Relaxed surfaces of HfAs2Mg (P3m1)

Miller indices refer to the conventional cell with roughly a = 3.9 Å, c = 6.7 Å. A slab's termination, or an adsorbate's site, needn't be the most stable one. Unless it was free, the lattice is the bulk crystal's, which may come from another functional.

A (01-11) slab (10 As, 5 Hf and 5 Mg atoms), relaxed in r2SCAN with the first 6 atoms held:
20
Lattice="3.9366 0 0 -1.9683 7.6966 0 0 0 28.3575" pbc="T T F"
As 0 3.328 11.688
Mg 1.968 7.128 13.613
As 1.968 1.103 14.055
Hf 0 3.09 14.341
As 1.968 4.838 14.744
Mg 1.968 0.942 16.67
As 0 5.749 7.831
Mg 1.968 4.1 8.009
As 1.968 1.637 8.527
Hf 1.968 7.565 8.562
Mg 0 5.585 10.529
As 1.968 7.242 11.078
Hf 1.968 1.594 11.375
As 0 2.566 17.079
Hf 1.968 4.499 17.445
As 0 6.284 17.535
Mg 0 2.499 19.889
Hf 0 6.198 20.135
As 1.968 4.225 20.159
As 0 0.105 20.726

A (01-11) slab (20 As, 10 Hf and 10 Mg atoms), relaxed in r2SCAN with the first 16 atoms held:
40
Lattice="7.8733 0 0 -1.9683 7.6966 0 0 0 30.2826" pbc="T T F"
Mg 1.968 7.128 13.613
Mg 5.905 7.128 13.613
As 1.968 1.103 14.055
As 5.905 1.103 14.055
Hf 0 3.09 14.341
Hf 3.937 3.09 14.341
As 1.968 4.838 14.744
As 5.905 4.838 14.744
Mg 1.968 0.942 16.67
Mg 5.905 0.942 16.67
As 0 2.614 17.111
As 3.937 2.614 17.111
Hf 1.968 4.6 17.397
Hf 5.905 4.6 17.397
As 0 6.348 17.801
As 3.937 6.348 17.801
As 3.926 5.927 7.743
Mg 1.937 4.286 7.785
As 0.01 5.977 7.784
Hf 3.985 0.012 8.507
Hf 5.857 7.628 8.488
As 1.945 1.824 8.567
As 5.936 1.839 8.638
Mg -0.029 5.601 10.361
Mg 3.964 5.602 10.351
As 1.961 7.302 11.073
As 5.914 7.301 11.065
Hf 5.906 1.647 11.191
Hf 1.973 1.692 11.228
As 0.009 3.406 11.718
As 3.934 3.411 11.711
Mg 0.172 2.488 19.728
Mg 3.775 2.525 19.729
As 1.956 4.283 20.328
Hf 3.926 6.144 20.324
Hf 0.01 6.159 20.34
As 5.917 4.099 20.427
As 0.018 0.15 21.029
As 3.919 0.183 20.995
Mg 5.909 1.581 21.666

A (01-12) slab (12 As, 6 Hf and 6 Mg atoms), relaxed in r2SCAN with the first 8 atoms held:
24
Lattice="3.9366 0 0 0 9.7008 0 0 0 27.7548" pbc="T T F"
As 1.968 6.634 12.35
Hf 0 4.848 12.518
As 1.968 2.872 12.872
Mg 0 1.147 12.98
As 0 9.031 14.775
Hf 1.968 7.244 14.943
As 0 5.269 15.297
Mg 1.968 3.543 15.405
As 1.968 1.733 7.524
As 1.968 7.769 7.818
Hf 0 0.071 8.002
Mg 0 6.195 8.297
As 0 4.218 9.893
Hf 1.968 2.457 10.056
Mg 1.968 8.348 10.446
As 0 0.426 10.545
As 1.968 1.656 17.072
Hf 0 9.579 17.374
As 1.968 7.599 17.739
Mg 0 5.791 17.932
Hf 1.968 2.408 19.552
As 0 4.09 19.812
Mg 1.968 8.626 20.097
As 0 0.498 20.222

A (0001) slab (8 As, 4 Hf and 4 Mg atoms), relaxed in r2SCAN with the first 6 atoms held:
16
Lattice="3.9366 0 0 0 6.8184 0 0 0 28.8006" pbc="T T F"
As 0 2.273 11.846
As 1.968 5.682 11.846
Mg 0 2.273 14.4
Mg 1.968 5.682 14.4
As 1.968 1.136 15.703
As 0 4.546 15.703
Mg 1.968 5.737 7.845
As 1.968 1.203 8.819
As 0 4.466 8.773
Hf 0 0.034 10.396
Hf 1.968 3.377 10.396
Hf 0 0.012 17.153
Hf 1.968 3.362 17.409
As 0 2.254 18.823
As 1.968 5.683 18.828
Mg 0 0.03 20.092

A (01-13) slab (14 As, 7 Hf and 7 Mg atoms), relaxed in r2SCAN with the first 10 atoms held:
28
Lattice="3.9366 0 0 -1.9683 12.3377 0 0 0 28.1363" pbc="T T F"
Hf 0 5.696 11.829
As 1.968 3.828 12.565
Mg 0 2.158 13.009
As 0 10.241 13.22
Hf 1.968 8.522 13.736
As 0 6.655 14.472
Mg 1.968 4.984 14.916
As 0 0.729 15.127
Hf 0 11.348 15.642
As 1.968 9.481 16.378
As 1.968 1.703 7.561
Hf 0 0.176 8.346
As 0 10.489 8.558
Mg 1.968 9.029 9.308
As 0 4.668 9.432
Hf 1.968 2.987 9.868
As 0 1.011 10.776
Mg 0 11.602 10.989
As 1.968 7.467 11.338
Mg 0 7.713 16.874
As 1.968 3.522 16.983
Hf 0 1.844 17.528
Mg 1.968 10.707 18.547
As 0 12.335 18.485
As 0 6.569 19.147
Hf 1.968 4.856 19.222
As 0 3.174 20.296
Mg 1.968 1.656 20.453
